Relaxed structures: Fm-3m ZrC(100) on P63/mmc BaAgP(0001)

10 cells of ZrC(100) on 6 of BaAgP(0001), with [001] along [1-210]; the film is strained by −1.0% and −4.7% in the plane and +1.2% along its normal. The learned potential PET-MAD placed the film on the substrate, for up to three pairs of terminations. DFT then relaxed up to 6 Å on each side of the interface, with the rest of the substrate held and the rest of the film rigid, and the same atoms of each slab alone.

The interface (30 Ag, 30 Ba, 50 C, 30 P and 50 Zr atoms), relaxed in r2SCAN+rVV10:
190
Lattice="4.4837 7.7661 0 -8.9675 7.7661 0 0 0 48" pbc="T T F"
Ba -0.002 0.079 7.001
Ba -4.486 7.845 7.001
Ba -0.002 7.845 7.001
Ag -4.486 5.013 8.644
Ag -0.002 5.013 8.644
Ag -4.486 12.779 8.644
P -6.726 6.474 8.695
P -2.243 6.474 8.695
P 2.241 6.474 8.695
Ag -6.725 9.187 8.902
Ag -2.241 9.187 8.902
Ag 2.243 9.187 8.902
P -0.001 2.54 9.043
P -4.484 10.307 9.043
P -0.001 10.307 9.043
Ba -2.244 3.928 11.036
Ba 2.24 3.928 11.036
Ba -2.244 11.694 11.036
Ba -4.487 7.725 11.063
Ba -0.003 7.725 11.063
Ba -4.487 15.491 11.063
Ag 0 2.589 13.269
P -4.484 5.177 13.269
P 0 5.177 13.269
Ag -6.726 6.472 13.269
Ag -2.242 6.472 13.269
Ag 2.242 6.472 13.269
P -6.726 9.06 13.269
P -2.242 9.06 13.269
P 2.242 9.06 13.269
Ag -4.484 10.355 13.269
Ag 0 10.355 13.269
P -4.484 12.943 13.269
Ba 0 0 15.485
Ba -2.242 3.883 15.485
Ba 2.242 3.883 15.485
Ba -4.484 7.766 15.485
Ba 0 7.766 15.485
Ba -2.242 11.649 15.485
P 0 2.589 17.701
Ag -4.484 5.177 17.701
Ag 0 5.177 17.701
P -6.726 6.472 17.701
P -2.242 6.472 17.701
P 2.242 6.472 17.701
Ag -6.726 9.06 17.701
Ag -2.242 9.06 17.701
Ag 2.242 9.06 17.701
P -4.484 10.355 17.701
P 0 10.355 17.701
Ag -4.484 12.943 17.701
Ba 0 0 19.917
Ba -2.242 3.883 19.917
Ba 2.242 3.883 19.917
Ba -4.484 7.766 19.917
Ba 0 7.766 19.917
Ba -2.242 11.649 19.917
Ag 0 2.589 22.133
P -4.484 5.177 22.133
P 0 5.177 22.133
Ag -6.726 6.472 22.133
Ag -2.242 6.472 22.133
Ag 2.242 6.472 22.133
P -6.726 9.06 22.133
P -2.242 9.06 22.133
P 2.242 9.06 22.133
Ag -4.484 10.355 22.133
Ag 0 10.355 22.133
P -4.484 12.943 22.133
Ba -0.004 0.052 24.413
Ba -2.241 3.847 24.366
Ba -4.484 7.822 24.423
Ba 0.005 7.827 24.417
Ba -6.722 11.613 24.372
Ba -2.25 11.605 24.373
P -6.735 6.431 26.371
P -2.245 6.451 26.385
P 2.242 6.458 26.375
Ag -4.481 5.27 26.531
Ag 0.008 5.288 26.54
P 0 2.623 26.603
P 0.008 10.385 26.6
Ag -4.497 13.037 26.554
P -4.492 10.36 26.671
Ag -6.73 8.914 26.761
Ag -2.216 8.942 26.773
Ag 2.257 8.952 26.77
Ba 2.234 3.913 28.528
Ba -2.216 4.021 28.531
Ba -2.245 11.726 28.52
C -4.641 4.503 31.438
C -1.509 5.27 31.435
C -6.436 10.732 31.42
C -3.277 11.504 31.427
C -0.615 2.184 31.502
C 1.645 6.048 31.487
Zr -0.382 7.221 31.549
C -5.534 7.622 31.53
C -2.396 8.391 31.512
C 0.743 9.161 31.519
C -4.185 14.607 31.519
Zr 0.505 4.12 31.642
Zr -3.525 6.455 31.572
Zr 2.758 8.001 31.553
Zr -7.556 8.781 31.567
Zr -4.411 9.557 31.551
Zr -1.263 10.318 31.632
Zr -5.299 12.674 31.634
Zr -2.17 13.458 31.633
Zr -2.632 3.329 31.687
C -3.517 6.446 33.847
C -0.381 7.219 33.845
C -7.553 8.787 33.849
C -4.416 9.564 33.843
Zr -0.599 2.168 33.924
C -2.626 3.342 33.886
C 0.515 4.12 33.866
Zr -4.641 4.513 33.937
Zr -1.505 5.294 33.927
Zr 1.635 6.068 33.915
Zr -5.533 7.625 33.907
C 2.759 8.001 33.852
Zr -2.398 8.386 33.908
Zr 0.742 9.152 33.922
C -1.278 10.333 33.864
Zr -6.427 10.717 33.922
Zr -3.292 11.494 33.927
C -5.307 12.66 33.861
C -2.17 13.439 33.865
Zr -4.193 14.614 33.917
C -0.604 2.179 36.273
Zr -2.622 3.343 36.273
Zr 0.517 4.12 36.273
C -4.639 4.508 36.273
C -1.501 5.285 36.273
C 1.638 6.062 36.273
Zr -3.519 6.45 36.273
Zr -0.38 7.226 36.273
C -5.536 7.615 36.273
Zr 2.759 8.003 36.273
C -2.398 8.391 36.273
Zr -7.554 8.78 36.273
C 0.741 9.168 36.273
Zr -4.415 9.556 36.273
Zr -1.277 10.333 36.273
C -6.433 10.721 36.273
C -3.294 11.498 36.273
Zr -5.312 12.663 36.273
Zr -2.173 13.439 36.273
C -4.191 14.604 36.273
Zr -0.606 2.179 38.616
Zr -4.641 4.509 38.616
Zr -1.502 5.285 38.616
Zr 1.636 6.062 38.616
Zr -5.538 7.615 38.616
Zr -2.399 8.392 38.616
Zr 0.739 9.168 38.616
Zr -6.434 10.722 38.616
Zr -3.296 11.498 38.616
Zr -4.193 14.605 38.616
C -2.624 3.343 38.662
C 0.515 4.12 38.662
C -3.521 6.449 38.662
C -0.382 7.226 38.662
C 2.756 8.002 38.662
C -7.556 8.779 38.662
C -4.417 9.556 38.662
C -1.279 10.332 38.662
C -5.314 12.662 38.662
C -2.176 13.439 38.662
Zr -2.624 3.343 40.946
Zr 0.515 4.12 40.946
Zr -3.52 6.45 40.946
Zr -0.382 7.226 40.946
Zr 2.757 8.003 40.946
Zr -7.556 8.78 40.946
Zr -4.417 9.556 40.946
Zr -1.279 10.333 40.946
Zr -5.314 12.663 40.946
Zr -2.175 13.439 40.946
C -0.604 2.177 41.031
C -4.639 4.507 41.031
C -1.501 5.284 41.031
C 1.638 6.06 41.031
C -5.536 7.614 41.031
C -2.398 8.39 41.031
C 0.741 9.167 41.031
C -6.433 10.72 41.031
C -3.294 11.497 41.031
C -4.191 14.603 41.031

The strained slab of Fm-3m ZrC(100) alone (50 C and 50 Zr atoms), relaxed in r2SCAN+rVV10:
100
Lattice="4.4837 7.7661 0 -8.9675 7.7661 0 0 0 23.04" pbc="T T F"
C -0.599 2.18 6.756
Zr -2.617 3.345 6.835
Zr 0.521 4.122 6.835
C -4.634 4.51 6.756
C -1.495 5.287 6.756
C 1.643 6.063 6.756
Zr -3.514 6.452 6.835
Zr -0.376 7.228 6.835
C -5.531 7.616 6.756
Zr 2.763 8.005 6.835
C -2.392 8.393 6.756
Zr -7.549 8.782 6.835
C 0.747 9.169 6.756
Zr -4.411 9.558 6.835
Zr -1.272 10.335 6.835
C -6.427 10.723 6.756
C -3.289 11.499 6.756
Zr -5.308 12.665 6.835
Zr -2.169 13.441 6.835
C -4.185 14.606 6.756
C -2.617 3.345 9.111
C 0.522 4.122 9.111
C -3.514 6.452 9.111
C -0.375 7.228 9.111
C 2.763 8.005 9.111
C -7.549 8.781 9.111
C -4.41 9.558 9.111
C -1.272 10.335 9.111
C -5.307 12.665 9.111
C -2.169 13.441 9.111
Zr -0.599 2.18 9.164
Zr -4.635 4.51 9.164
Zr -1.496 5.287 9.164
Zr 1.643 6.064 9.164
Zr -5.531 7.617 9.164
Zr -2.393 8.393 9.164
Zr 0.746 9.17 9.164
Zr -6.428 10.723 9.164
Zr -3.289 11.5 9.164
Zr -4.186 14.606 9.164
C -0.599 2.18 11.52
Zr -2.617 3.345 11.52
Zr 0.522 4.122 11.52
C -4.635 4.51 11.52
C -1.496 5.287 11.52
C 1.643 6.064 11.52
Zr -3.514 6.452 11.52
Zr -0.375 7.228 11.52
C -5.531 7.617 11.52
Zr 2.764 8.005 11.52
C -2.393 8.393 11.52
Zr -7.549 8.782 11.52
C 0.746 9.17 11.52
Zr -4.41 9.558 11.52
Zr -1.272 10.335 11.52
C -6.428 10.723 11.52
C -3.289 11.5 11.52
Zr -5.307 12.665 11.52
Zr -2.168 13.441 11.52
C -4.186 14.606 11.52
Zr -0.601 2.181 13.863
C -2.619 3.345 13.91
C 0.52 4.122 13.91
Zr -4.636 4.511 13.863
Zr -1.498 5.287 13.863
Zr 1.641 6.064 13.863
C -3.516 6.451 13.91
C -0.377 7.228 13.91
Zr -5.533 7.617 13.863
C 2.761 8.005 13.91
Zr -2.394 8.394 13.863
C -7.551 8.781 13.91
Zr 0.744 9.17 13.863
C -4.413 9.558 13.91
C -1.274 10.334 13.91
Zr -6.43 10.724 13.863
Zr -3.291 11.5 13.863
C -5.309 12.664 13.91
C -2.171 13.441 13.91
Zr -4.188 14.607 13.863
Zr -2.619 3.345 16.193
Zr 0.52 4.122 16.193
Zr -3.516 6.452 16.193
Zr -0.377 7.228 16.193
Zr 2.762 8.005 16.193
Zr -7.551 8.782 16.193
Zr -4.412 9.558 16.193
Zr -1.274 10.335 16.193
Zr -5.309 12.665 16.193
Zr -2.17 13.441 16.193
C -0.599 2.179 16.278
C -4.635 4.509 16.278
C -1.496 5.286 16.278
C 1.643 6.062 16.278
C -5.531 7.616 16.278
C -2.393 8.392 16.278
C 0.746 9.169 16.278
C -6.428 10.722 16.278
C -3.289 11.499 16.278
C -4.186 14.605 16.278
